Relaxed structures: SrPd3CuB

In SrPd3CuB, one Pd atom in 18 was replaced by Fe, Ag or In. All runs used one cell of 36 atoms, in which the atoms and the lattice relaxed.

SrPd3CuB (P6/mmm), relaxed in r2SCAN:
{"group": "P6/mmm", "cell": {"a": 5.56, "c": 7.196}, "sites": [["B", "2d", "1/3", "2/3", 0.5], ["Cu", "2c", "1/3", "2/3", 0], ["Pd", "6i", 0, 0.5, 0.2954], ["Sr", "1a", 0, 0, 0], ["Sr", "1b", 0, 0, 0.5]]}

SrPd3CuB (P6/mmm), relaxed in PBEsol:
{"group": "P6/mmm", "cell": {"a": 5.514, "c": 7.147}, "sites": [["B", "2d", "1/3", "2/3", 0.5], ["Cu", "2c", "1/3", "2/3", 0], ["Pd", "6i", 0, 0.5, 0.2949], ["Sr", "1a", 0, 0, 0], ["Sr", "1b", 0, 0, 0.5]]}

Fe substituting for Pd in SrPd3CuB (P6/mmm), 1 in 18, spin-polarized, relaxed in r2SCAN:
36
Lattice="5.5816 0 7.1837 -2.7911 4.7799 7.1839 -2.7911 -4.7799 7.1839" pbc="T T T"
Sr -0.037 0 3.628
Pd -1.395 -2.395 5.074
Pd 2.784 0 5.062
Pd -1.395 2.395 5.074
Cu -2.778 -1.582 7.184
Cu 2.768 -1.582 7.188
Sr 0 0 7.193
Sr 5.523 0 7.188
Cu -2.778 1.582 7.184
Cu 2.768 1.582 7.188
Pd -1.406 -2.473 9.29
Pd 1.405 -2.47 9.298
Pd -2.757 0 9.31
Pd 2.758 0 9.315
Pd -1.406 2.473 9.29
Pd 1.405 2.47 9.298
B -0.004 -3.241 10.762
B -2.775 -1.614 10.76
B 2.777 -1.612 10.771
Sr 0 0 10.754
B -2.775 1.614 10.76
B 2.777 1.612 10.771
B -0.004 3.241 10.762
Pd -1.394 -2.384 12.249
Pd 1.392 -2.39 12.247
Pd -2.779 0 12.22
Pd 2.784 0 12.24
Pd -1.394 2.384 12.249
Pd 1.392 2.39 12.247
Sr 0.056 0 14.349
Cu -2.783 -1.468 14.388
Cu -2.783 1.468 14.388
Pd 1.395 -2.392 16.479
Fe -2.791 0 16.528
Pd 1.395 2.392 16.479
Sr 0.038 0 17.987

Fe substituting for Pd in SrPd3CuB (P6/mmm), 1 in 18, spin-polarized, relaxed in PBEsol:
36
Lattice="5.526 0 7.1264 -2.763 4.7401 7.1264 -2.763 -4.7401 7.1264" pbc="T T T"
Sr -0.018 0 3.592
Pd -1.38 -2.377 5.036
Pd 2.756 0 5.05
Pd -1.38 2.377 5.036
Cu -2.757 -1.572 7.124
Cu 2.745 -1.571 7.136
Sr -0.003 0 7.132
Sr 5.475 0 7.136
Cu -2.757 1.572 7.124
Cu 2.745 1.571 7.136
Pd -1.387 -2.449 9.202
Pd 1.387 -2.447 9.217
Pd -2.733 0 9.228
Pd 2.734 0 9.237
Pd -1.387 2.449 9.202
Pd 1.387 2.447 9.217
B -0.007 -3.246 10.665
B -2.74 -1.605 10.67
B 2.748 -1.601 10.683
Sr 0.001 0 10.661
B -2.74 1.605 10.67
B 2.748 1.601 10.683
B -0.007 3.246 10.665
Pd -2.75 0 12.113
Pd 2.758 0 12.143
Pd -1.376 -2.362 12.158
Pd 1.374 -2.368 12.151
Pd -1.376 2.362 12.158
Pd 1.374 2.368 12.151
Sr 0.05 0 14.241
Cu -2.752 -1.417 14.28
Cu -2.752 1.417 14.28
Pd 1.383 -2.372 16.346
Pd 1.383 2.372 16.346
Fe -2.764 0 16.428
Sr 0.02 0 17.838

Ag substituting for Pd in SrPd3CuB (P6/mmm), 1 in 18, relaxed in r2SCAN:
36
Lattice="5.5691 0 7.2164 -2.7841 4.8244 7.2161 -2.7841 -4.8244 7.2161" pbc="T T T"
Sr -0.018 0 3.618
Pd 2.786 0 5.038
Pd -1.395 -2.41 5.078
Pd -1.395 2.41 5.078
Cu -0.008 -3.135 7.198
Cu -2.751 -1.617 7.226
Cu 2.76 -1.62 7.216
Sr 0.003 0 7.219
Sr 5.524 0 7.187
Cu -2.751 1.617 7.226
Cu 2.76 1.62 7.216
Cu -0.008 3.135 7.198
Pd 2.787 0 9.344
Pd -1.389 -2.418 9.378
Pd 1.39 -2.416 9.37
Pd -2.786 0 9.351
Pd -1.389 2.418 9.378
Pd 1.39 2.416 9.37
B -2.794 -1.603 10.829
B 2.791 -1.602 10.824
Sr -0.001 0 10.829
B -2.794 1.603 10.829
B 2.791 1.602 10.824
B 0.007 -3.148 10.877
B 0.007 3.148 10.877
Pd -1.4 -2.408 12.304
Pd 1.404 -2.409 12.318
Pd -2.791 0 12.311
Pd 2.786 0 12.302
Pd -1.4 2.408 12.304
Pd 1.404 2.409 12.318
Sr 0.044 0 14.405
Ag -2.783 0 16.415
Pd 1.392 -2.412 16.561
Pd 1.392 2.412 16.561
Sr 0.019 0 18.041

Ag substituting for Pd in SrPd3CuB (P6/mmm), 1 in 18, relaxed in PBEsol:
36
Lattice="5.522 0 7.1663 -2.7609 4.7829 7.1663 -2.7609 -4.7829 7.1663" pbc="T T T"
Sr -0.019 0 3.595
Pd -1.383 -2.39 5.047
Pd 2.763 0 5.009
Pd -1.383 2.39 5.047
Sr 5.483 0 7.137
Cu -0.008 -3.114 7.152
Cu -2.733 -1.602 7.175
Cu 2.741 -1.6 7.164
Sr 0.002 0 7.169
Cu -2.733 1.602 7.175
Cu 2.741 1.6 7.164
Cu -0.008 3.114 7.152
Pd -1.379 -2.395 9.306
Pd 1.379 -2.392 9.297
Pd -2.763 0 9.283
Pd 2.764 0 9.277
Pd -1.379 2.395 9.306
Pd 1.379 2.392 9.297
B 2.767 -1.589 10.75
B 2.767 1.589 10.75
B 0.006 -3.125 10.793
B -2.771 -1.589 10.755
Sr -0.001 0 10.754
B -2.771 1.589 10.755
B 0.006 3.125 10.793
Pd -1.388 -2.388 12.222
Pd 1.391 -2.389 12.234
Pd -2.766 0 12.232
Pd 2.761 0 12.222
Pd -1.388 2.388 12.222
Pd 1.391 2.389 12.234
Sr 0.037 0 14.305
Ag -2.76 0 16.322
Pd 1.38 -2.391 16.443
Pd 1.38 2.391 16.443
Sr 0.019 0 17.918

In substituting for Pd in SrPd3CuB (P6/mmm), 1 in 18, relaxed in r2SCAN:
36
Lattice="5.5907 0 7.2508 -2.7946 4.8287 7.2502 -2.7946 -4.8287 7.2502" pbc="T T T"
Sr -0.054 0 3.669
Pd 2.801 0 5.046
Pd -1.403 -2.409 5.086
Pd -1.403 2.409 5.086
Cu -0.03 -3.07 7.192
Sr 5.436 0 7.213
Cu -0.03 3.07 7.192
Cu -2.706 -1.633 7.269
Cu 2.729 -1.639 7.253
Sr 0.015 0 7.267
Cu -2.706 1.633 7.269
Cu 2.729 1.639 7.253
Pd 1.411 -2.457 9.43
Pd -2.777 0 9.401
Pd 2.77 0 9.396
Pd 1.411 2.457 9.43
Pd -1.402 -2.457 9.452
Pd -1.402 2.457 9.452
B -2.806 -1.602 10.876
B 2.798 -1.601 10.871
Sr -0.003 0 10.883
B -2.806 1.602 10.876
B 2.798 1.601 10.871
B 0.016 -3.133 10.977
B 0.016 3.133 10.977
Pd -1.41 -2.405 12.359
Pd 1.416 -2.401 12.395
Pd -2.804 0 12.367
Pd 2.798 0 12.36
Pd -1.41 2.405 12.359
Pd 1.416 2.401 12.395
Sr 0.146 0 14.455
In -2.793 0 16.329
Pd 1.398 -2.416 16.64
Pd 1.398 2.416 16.64
Sr 0.058 0 18.159

In substituting for Pd in SrPd3CuB (P6/mmm), 1 in 18, relaxed in PBEsol:
36
Lattice="5.5413 0 7.2042 -2.7695 4.785 7.2033 -2.7695 -4.785 7.2033" pbc="T T T"
Sr -0.052 0 3.644
Pd 2.776 0 5.018
Pd -1.391 -2.388 5.057
Pd -1.391 2.388 5.057
Cu -0.027 -3.031 7.15
Cu -2.689 -1.617 7.222
Cu 2.711 -1.616 7.204
Sr 0.013 0 7.222
Sr 5.4 0 7.16
Cu -2.689 1.617 7.222
Cu 2.711 1.616 7.204
Cu -0.027 3.031 7.15
Pd -2.755 0 9.337
Pd 2.75 0 9.331
Pd -1.389 -2.428 9.386
Pd 1.397 -2.428 9.362
Pd -1.389 2.428 9.386
Pd 1.397 2.428 9.362
B -2.783 -1.584 10.81
B 2.774 -1.586 10.804
Sr -0.002 0 10.816
B -2.783 1.584 10.81
B 2.774 1.586 10.804
B 0.019 -3.102 10.899
B 0.019 3.102 10.899
Pd -1.397 -2.385 12.281
Pd 1.404 -2.381 12.318
Pd -2.779 0 12.301
Pd 2.774 0 12.288
Pd -1.397 2.385 12.281
Pd 1.404 2.381 12.318
Sr 0.136 0 14.363
In -2.77 0 16.224
Pd 1.386 -2.395 16.529
Pd 1.386 2.395 16.529
Sr 0.055 0 18.035
